Relaxed structures: amorphous Al77Hf17Sr6 oxide

A learned potential made each cell by melting and quenching, and DFT then relaxed it at 0 K.

A cell of the glass, with its volume free (Al30Hf7O61Sr2), relaxed in r2SCAN+rVV10:
100
Lattice="10.425 0 0 0 10.425 0 0 0 10.425" pbc="T T T"
Sr 3.764 2.116 0.081
O 8.743 6.897 0.184
O 6.057 5.636 0.258
O 7.941 1.219 0.412
O 1.134 5.67 0.393
O 2.213 8.857 0.382
Hf 6.874 7.444 0.609
O 0.356 1.746 0.984
Hf 0.256 7.567 1.003
Al 9.458 0.561 1.053
O 5.268 0.653 1.122
Hf 0.409 3.851 1.095
Al 4.554 5.347 1.133
O 10.245 9.472 1.254
O 3.807 6.911 1.366
O 7.224 9.241 1.471
O 9.378 4.244 2.303
O 4.395 4.508 2.609
O 1.545 3.749 2.717
O 6.483 6.587 2.696
O 9.479 7.121 2.653
Al 4.708 0.465 2.794
Al 3.251 7.814 2.796
O 1.493 7.914 2.795
O 8.988 0.542 2.931
O 3.761 9.443 2.92
Sr 1.51 0.112 2.97
O 3.545 1.8 2.97
Al 7.578 9.875 3.034
Al 3.169 3.466 3.421
Al 7.975 6.909 3.595
O 6.238 0.36 3.756
Al 5.302 5.847 3.909
Al 0.269 7.326 3.916
O 3.682 6.631 4.01
Hf 10.183 4.162 4.137
O 7.86 8.584 4.169
Al 9.186 1.428 4.443
O 8.326 2.918 4.355
O 0.941 5.806 4.388
O 0.421 2.089 4.604
O 8.682 5.719 4.654
O 5.556 4.325 4.834
O 2.757 4.06 5.073
O 10.245 8.504 5.092
Al 2.535 5.937 5.194
Al 6.94 3.339 5.273
O 5.923 6.713 5.436
Al 5.996 0.269 5.535
O 4.301 0.153 5.659
O 8.903 0.433 5.826
Al 8.566 8.96 5.833
O 1.611 0.009 5.987
Al 1.256 1.708 6.148
O 6.322 1.916 6.112
O 1.958 7.393 6.137
O 9.933 4.188 6.188
Al 8.64 5.524 6.441
O 6.834 9.417 6.403
Al 5.578 5.251 6.498
Al 0.944 8.856 6.462
O 3.717 5.722 6.618
O 7.264 4.407 6.659
O 8.094 7.315 6.741
O 2.801 2.134 6.893
Al 3.168 3.878 6.86
Al 6.142 7.802 6.886
Hf 3.452 0.08 7.373
O 4.518 8.497 7.397
O 9.711 9.195 7.381
Al 3.168 7.353 7.467
O 0.185 2.018 7.564
O 4.877 3.757 7.608
Al 9.311 0.591 7.67
Al 6.109 2.271 7.849
Al 10.393 4.068 7.881
O 1.737 4.558 7.851
O 2.091 8.99 7.948
O 5.934 6.215 8.028
O 9.481 5.648 8.082
O 7.799 1.399 8.267
O 5.125 0.897 8.605
Hf 9.011 7.545 8.651
Al 5.58 4.834 9.125
O 3.033 6.72 9.117
O 2.208 0.724 9.251
O 6.561 3.313 9.344
O 7.435 8.686 9.287
O 10.128 0.336 9.363
O 0.297 8.038 9.437
Al 0.777 1.831 9.473
O 9.668 3.309 9.505
Al 2.284 5.069 9.522
Al 1.246 9.585 9.477
Al 8.099 2.515 9.647
O 1.746 3.299 9.966
O 3.97 4.543 10.077
Hf 6.371 10.306 10.104
Al 3.577 7.903 10.335
O 5.192 8.58 10.288

A cell of the glass, with its volume free (Al30Hf6O60Sr3), relaxed in r2SCAN+rVV10:
99
Lattice="10.5937 0 0 0 10.5937 0 0 0 10.5937" pbc="T T T"
Al 0.663 0.512 0.018
O 6.783 5.642 0.049
O 4.987 9.948 0.049
Hf 8.928 8.188 0.365
O 9.332 6.074 0.475
Al 3.487 0.171 0.601
O 1.333 5.047 0.581
O 4.672 3.463 0.718
Al 5.326 5.15 0.841
O 3.982 6.267 0.825
O 1.902 9.97 0.876
O 1.143 1.856 1.162
O 7.295 8.565 1.245
Al 7.797 1.336 1.452
Al 5.9 9.526 1.523
Hf 7.955 4.698 1.569
O 9.86 3.68 1.728
O 10.386 8.104 1.832
O 7.13 2.877 1.933
O 3.955 0.946 2.124
Al 5.415 2.151 2.137
Hf 0.236 6.005 2.073
O 6.392 0.535 2.163
Al 1.363 8.886 2.17
Sr 2.708 3.334 2.301
Al 3.809 7.163 2.349
O 9.232 0.91 2.435
Al 10.503 2.149 2.372
O 6.173 5.257 2.434
O 2.034 7.249 2.365
O 4.491 8.822 2.443
O 8.932 5.799 2.995
O 4.838 3.154 3.456
O 0.973 4.849 3.557
O 2.051 9.65 3.628
O 4.059 6.069 3.664
Al 3.873 10.18 3.666
O 0.844 2.075 3.913
Al 5.256 4.82 3.906
O 7.785 9.423 4.046
Al 8.84 0.181 4.089
Al 8.778 6.421 4.604
O 3.297 0.877 4.708
Al 1.549 0.487 4.807
Al 1.088 3.608 4.81
O 10.252 7.318 4.841
O 10.398 10.242 4.918
O 8.337 1.525 5.036
Sr 2.163 6.67 5.008
O 5.056 9.44 4.987
O 7.1 6.908 5.088
Al 6.805 8.693 5.295
O 2.672 3.957 5.472
O 5.761 4.565 5.551
Sr 4.921 2.22 5.791
Al 9.994 8.73 5.803
O 8.652 5.164 5.853
O 0.305 3.625 6.345
Al 6.945 5.536 6.299
O 8.375 8.774 6.472
O 1.6 0.754 6.614
Al 8.21 1.356 6.721
Al 4.456 9.156 6.675
O 3.037 8.208 6.763
Al 9.477 4.24 7.077
O 6 8.363 7.092
O 6.623 0.851 7.217
O 1.606 6.034 7.26
O 0.439 8.769 7.273
O 8.341 2.932 7.517
Hf 2.112 4.136 7.45
Al 0.439 10.515 7.616
O 9.388 0.489 7.767
O 3.487 2.611 7.76
O 4.192 10.535 7.771
Al 1.792 7.667 7.887
O 7.1 5.183 8.049
Al 7.525 8.517 7.971
Al 2.773 1.01 8.111
O 9.801 5.006 8.625
Al 7.226 3.507 8.753
O 1.166 3.116 8.885
O 1.426 0.246 9.027
Hf 5.795 0.544 9.025
O 5.746 2.681 8.97
O 8.364 7.438 9.081
O 7.414 9.808 9.111
O 3.374 4.725 9.218
Al 8.269 5.712 9.44
Al 8.77 0.426 9.482
Al 4.098 3.099 9.511
O 2.035 7.433 9.579
O 3.611 1.383 9.891
O 8.283 3.868 10.14
O 9.883 1.693 10.154
Hf 10.433 3.665 10.169
Al 2.616 5.967 10.245
O 7.401 1.211 10.346
O 9.85 9.879 10.394

A cell of the glass, with its volume free (Al30Hf7O61Sr2), relaxed in r2SCAN+rVV10:
100
Lattice="10.3682 0 0 0 10.3682 0 0 0 10.3682" pbc="T T T"
O 1.601 3.78 0.083
O 2.598 6.308 0.225
O 5.287 8.096 0.335
Al 1.95 8.012 0.411
Al 1.43 0.721 0.535
Hf 8.173 3.09 0.465
Al 4.332 6.568 0.568
O 8.074 1.035 0.832
O 4.149 3.373 0.946
O 0.84 9.428 0.963
O 10.079 5.778 1.105
Hf 4.573 9.826 1.171
O 7.141 4.519 1.459
Al 2.413 3.393 1.628
O 3.234 8.32 1.656
Hf 8.074 6.431 1.775
O 9.085 8.28 1.809
O 1.367 1.901 1.859
Al 5.397 4.087 2.12
O 4.756 5.81 2.12
O 6.204 9.977 2.345
Al 7.356 0.993 2.46
O 3.599 0.545 2.563
O 6.091 2.311 2.601
O 8.892 2.695 2.592
O 1.455 4.529 2.601
O 1.23 7.383 2.69
Al 0.149 8.852 2.737
Al 0.29 5.805 2.828
Al 0.112 1.886 3.115
O 6.948 7.387 3.077
O 10.256 0.151 3.343
O 3.521 3.411 3.317
O 8.938 5.408 3.304
Al 2.978 7.747 3.387
Al 7.98 3.947 3.566
O 6.17 4.593 3.723
Al 5.553 6.426 3.712
Hf 4.519 1.715 3.78
O 4.755 8.047 3.814
Al 6.253 9.081 3.936
O 7.816 0.529 4.055
O 9.915 8.358 4.446
Hf 2.138 4.446 4.508
O 0.785 2.598 4.585
O 3.172 6.267 4.61
O 0.57 5.693 4.754
O 2.506 8.783 4.751
Al 9.109 9.91 4.766
O 5.165 0.063 4.861
O 7.83 3.486 5.254
O 6.101 6.237 5.449
O 7.381 8.905 5.399
O 2.904 1.271 5.541
Al 3.573 9.947 5.495
O 5.12 2.86 5.598
Al 6.248 4.333 5.582
Al 10.316 7.113 5.612
Al 1.037 1.474 6.01
O 9.829 0.483 6.097
Al 3.02 7.449 6.142
Sr 7.005 1.195 6.283
O 2.556 3.756 6.318
Al 7.259 7.365 6.256
O 8.868 6.724 6.496
Al 3.803 2.501 6.741
O 1.292 7.498 6.755
O 3.782 8.963 6.94
Sr 8.995 4.411 7.202
O 6.402 4.528 7.326
O 3.698 6.156 7.298
O 1.61 0.047 7.489
O 0.412 2.398 7.451
O 4.311 1.155 7.821
Al 2.68 4.795 7.762
O 6.357 7.371 7.777
Al 5.398 5.834 7.893
Al 10 0.725 8.035
Al 1.126 8.595 8.143
O 8.256 1.146 8.344
O 3.828 3.566 8.33
Al 3.218 10.159 8.309
O 1.07 4.895 8.406
O 9.943 9.353 8.49
Al 0.612 3.082 9.13
O 2.562 8.782 9.254
O 9.381 3.781 9.523
Al 6.504 7.625 9.514
O 5.353 5.936 9.635
O 0.569 7.333 9.602
O 7.5 9.169 9.566
Al 7.276 0.542 9.666
O 0.351 1.363 9.692
Hf 4.626 2.284 9.678
O 6.558 2.714 9.769
O 5.551 0.448 10.064
O 7.997 6.836 10.141
O 3.094 0.751 10.188
Al 0.987 5.539 10.159
Hf 9.287 8.435 10.167

A cell of the glass, with its volume free (Al30Hf7O61Sr2), relaxed in r2SCAN+rVV10:
100
Lattice="10.3172 0 0 0 10.3172 0 0 0 10.3172" pbc="T T T"
O 5.17 8.804 0.239
Hf 1.085 9.855 0.236
Hf 9.619 2.236 0.27
O 2.956 3.641 0.358
O 8.106 3.681 0.44
Hf 7.366 9.579 0.474
O 2.307 6.128 0.617
Al 6.592 4.692 0.937
O 3.172 10.12 0.915
O 5.137 5.989 1.022
O 9.195 9.53 1.122
O 0.473 3.893 1.168
Al 3.682 5.021 1.18
O 7.23 7.657 1.21
O 0.702 1.219 1.3
Al 6.411 1.961 1.282
O 5.437 3.398 1.275
O 1.038 8.387 1.609
O 6.015 0.302 1.75
Al 1.984 6.982 2.146
Al 4.526 9.482 2.082
Sr 2.77 2.027 2.176
O 7.301 5.201 2.454
O 7.499 2.304 2.724
Hf 9.608 8.313 2.74
Al 0.673 4.514 2.776
O 2.974 5.082 2.809
Al 6.797 6.922 2.904
O 0.545 6.28 2.955
O 3.164 7.981 3.053
O 5.707 8.481 3.248
O 3.843 0.187 3.418
Al 7.933 3.905 3.394
O 9.61 3.908 3.684
O 8.561 9.942 3.727
O 8.314 7.218 3.77
O 1.578 3.414 3.918
Al 7.661 1.1 3.991
O 5.557 6.135 4.012
Al 4.153 7.17 4.283
O 0.478 8.756 4.335
O 0.923 0.931 4.397
Al 2.914 4.39 4.574
Hf 2.422 9.776 4.623
O 4.53 3.475 4.657
O 6.109 0.79 4.799
Al 5.769 9.352 4.795
Al 0.21 2.643 4.876
Al 9.858 10.224 4.959
O 8.896 1.771 5.082
O 7.286 3.981 5.076
Al 5.701 4.777 5.115
O 3.091 6.086 5.195
Sr 9.994 6.244 5.384
Al 4.811 1.907 5.525
O 4.263 8.583 5.462
O 3.357 1 5.839
O 6.6 8.701 6.232
O 10.018 3.817 6.285
O 2.355 4.012 6.273
Al 8.28 3.292 6.503
O 1.777 9.557 6.531
O 5.266 5.575 6.584
O 9.248 9.804 6.594
O 0.702 1.641 6.911
O 5.603 2.317 7.018
O 1.229 6.838 7.226
Al 2.324 0.843 7.312
Hf 3.133 5.627 7.294
Al 5.077 8.307 7.287
Al 8.02 8.672 7.276
O 8.831 7.168 7.444
O 8.162 1.833 7.565
Al 1.139 3.36 7.571
Al 9.62 0.86 7.669
O 7.68 4.455 7.751
O 3.53 7.604 7.861
Al 1.963 8.431 7.855
Al 6.143 5.396 8.138
O 5.018 9.932 8.061
Hf 6.391 1.126 8.348
O 2.602 2.307 8.28
Al 10.233 6.98 8.447
O 5.975 7.236 8.443
O 1.818 4.745 8.558
O 4.586 4.574 8.708
O 7.565 9.595 8.747
O 2.508 10.028 8.826
O 10.048 3.337 8.976
O 0.651 8.404 9.111
O 10.095 0.671 9.322
Al 3.832 3.053 9.266
Al 8.609 4.651 9.314
O 4.848 1.553 9.705
O 9.948 5.792 9.68
Al 4.104 10.101 9.668
O 7.022 5.605 9.789
Al 1.213 4.873 10.188
Al 5.948 7.142 10.247
O 7.503 1.339 10.296

A cell of the glass, with its volume free (Al30Hf6O60Sr3), relaxed in r2SCAN+rVV10:
99
Lattice="10.38 0 0 0 10.38 0 0 0 10.38" pbc="T T T"
O 8.274 7.701 0.047
O 0.539 8.41 0.006
Al 9.709 3.484 0.134
O 3.384 7.846 0.216
O 3.158 4.531 0.369
Al 7.029 5.139 0.802
Al 8.277 0.625 0.916
O 2.894 0.014 1.123
O 9.378 1.995 1.106
O 6.612 1.014 1.159
Hf 5.064 7.521 1.298
O 6.051 3.817 1.434
Al 1.511 4.861 1.415
Hf 1.874 8.61 1.384
Al 4.211 4.296 1.804
Al 8.41 7.87 1.772
O 10.175 4.263 1.892
O 1.531 6.607 1.933
O 8.871 9.759 1.934
O 4.139 2.405 1.966
O 8.027 5.955 1.993
Al 5.926 2.218 2.123
O 6.68 8.318 2.232
Al 2.752 1.275 2.29
O 1.435 2.361 2.512
O 4.996 5.797 2.561
Al 10.066 2.42 2.727
O 2.694 4.69 2.891
O 3.591 7.978 2.942
O 1.109 9.536 3.038
Al 8.776 4.92 3.218
O 9.408 7.838 3.241
Al 2.586 6.448 3.434
O 8.571 3.142 3.508
Al 9.642 9.715 3.549
O 6.106 1.933 3.831
Al 6.838 8.796 3.941
O 3.198 0.83 4
O 10.092 1.088 4.038
O 5.326 9.639 4.209
O 7.172 4.923 4.438
O 9.878 5.455 4.503
Al 5.448 5.562 4.518
Al 4.879 0.872 4.63
Al 7.16 3.13 4.645
Al 4.463 8.089 4.595
O 8.106 9.746 4.611
O 1.51 7.201 4.732
O 6.102 7.341 4.681
Sr 2.474 3.162 4.787
Al 10.081 7.253 4.75
O 3.772 6.309 4.898
Hf 1.909 9.661 4.883
O 4.779 3.863 5.126
O 0.01 9.129 5.357
Al 10.326 1.474 5.74
O 8.646 7.417 5.839
O 3.341 8.677 5.815
O 0.268 3.153 5.888
Al 10.052 4.739 6.113
O 1.633 0.862 6.227
O 4.927 1.209 6.309
O 7.325 2.528 6.285
Al 8.758 9.264 6.318
Al 7.441 6.27 6.355
O 5.78 5.664 6.487
Hf 2.559 6.733 6.713
O 9.233 0.695 6.836
Al 4.775 4.247 6.855
O 0.773 5.811 6.937
Al 6.52 0.981 6.967
O 8.515 4.885 7.008
O 7.098 9.681 7.123
O 3.152 4.737 7.507
Al 2.295 0.896 7.941
O 4.254 7.08 8.045
O 9.436 8.675 7.986
O 7.19 6.941 8.071
O 1.914 8.046 8.087
Hf 7.588 3.388 8.216
O 5.71 4.261 8.434
O 3.484 10.128 8.446
Al 5.662 6.125 8.506
Al 9.531 0.924 8.556
O 6.647 1.69 8.568
O 0.798 0.351 8.746
O 2.765 2.385 8.704
Al 0.606 8.984 8.767
O 9.415 2.639 8.875
Sr 9.712 6.337 8.984
Al 3.778 8.503 8.966
Hf 7.405 8.78 9.013
Al 2.484 4.035 9.141
O 8.467 0.076 9.651
O 5.537 8.857 9.818
Sr 4.683 1.114 9.953
O 0.844 4.409 9.974
O 8.199 4.444 10.033
O 5.818 6.15 10.353

A cell of the glass, with its volume free (Al30Hf7O61Sr2), relaxed in r2SCAN+rVV10:
100
Lattice="10.4536 0 0 0 10.4536 0 0 0 10.4536" pbc="T T T"
Al 9.021 9.954 0.136
O 5.531 10.103 0.075
Hf 6.541 1.771 0.156
Hf 6.417 8.28 0.379
O 3.172 0.643 0.949
Al 7.149 4.602 0.879
Al 3.749 6.976 0.989
O 2.312 3.236 1.127
O 8.862 5.225 1.144
O 10.443 10.322 1.204
O 6.566 6.26 1.339
O 5.729 3.576 1.449
Al 3.99 3.874 1.371
O 8.507 8.713 1.401
Al 9.252 6.988 1.503
Hf 1.398 1.303 1.576
Al 4.651 10.299 1.66
O 3.959 8.441 1.927
O 5.951 1.25 2.022
O 8.098 3.08 1.969
O 3.779 5.529 2.125
O 0.751 5.078 2.244
O 6.278 8.999 2.296
Al 9.616 4.061 2.388
O 0.298 7.562 2.396
Al 0.209 9.295 2.6
O 0.354 2.583 2.888
Al 6.585 2.817 2.893
O 3.643 2.943 3.057
Al 6.747 6.166 3.136
O 1.61 10.198 3.143
O 8.21 7.092 3.215
Al 7.86 8.86 3.209
Hf 1.835 3.851 3.375
O 4.307 10.429 3.447
O 6.663 4.509 3.669
Al 0.526 6.365 3.698
Al 5.115 8.712 3.683
O 9.425 9.483 3.837
O 5.34 6.922 3.872
Al 4.355 1.657 4.037
O 9.678 5.014 4.007
Al 3.971 5.837 3.957
O 2.205 5.778 4.245
O 5.897 2.298 4.49
Al 2.73 9.975 4.512
O 6.736 9.254 4.59
O 3.826 8.625 5.012
O 3.03 1.225 5.114
O 4.418 4.651 5.23
O 0.432 7.481 5.18
Al 6.249 3.914 5.412
Al 10.252 9.307 5.438
O 1.741 3.441 5.474
Al 8.831 4.846 5.532
O 8.168 3.207 5.562
O 9.948 0.834 5.672
O 1.471 9.884 5.822
O 7.181 5.471 5.997
Hf 1.329 1.516 6.185
Al 7.234 9.4 6.242
Al 8.646 1.763 6.392
Al 3.057 4.374 6.373
Al 0.915 6.468 6.605
Al 4.481 8.816 6.635
O 8.896 8.845 6.56
O 10.038 5.302 6.687
O 7.299 0.658 6.8
O 6.13 8.127 6.89
O 4.73 0.059 6.959
O 5.908 3.146 7.025
O 2.522 5.871 7.135
Al 5.751 1.407 7.326
Al 6.535 6.427 7.322
O 9.517 2.24 7.834
O 3.378 3.375 7.777
O 3.546 8.22 7.918
O 5.116 5.595 8.009
O 0.62 7.366 8.091
O 1.59 1.433 8.161
O 7.874 6.564 8.424
Hf 9.196 8.067 8.451
Al 5.128 3.787 8.597
Al 3.755 6.655 8.632
Sr 9.041 4.411 8.785
Al 10.331 1.187 8.949
O 5.284 1.826 9.015
O 10.083 9.914 9.084
Sr 3.414 10.273 9.11
O 0.919 4.751 9.329
Hf 2.144 3.277 9.484
O 7.772 8.991 9.547
Al 0.946 6.487 9.619
O 6.864 3.793 9.731
O 3.995 4.119 10.032
O 2.567 6.751 10.121
O 4.898 7.245 10.057
O 8.32 1.087 10.257
O 0.589 2.044 10.308
O 9.941 7.181 10.285
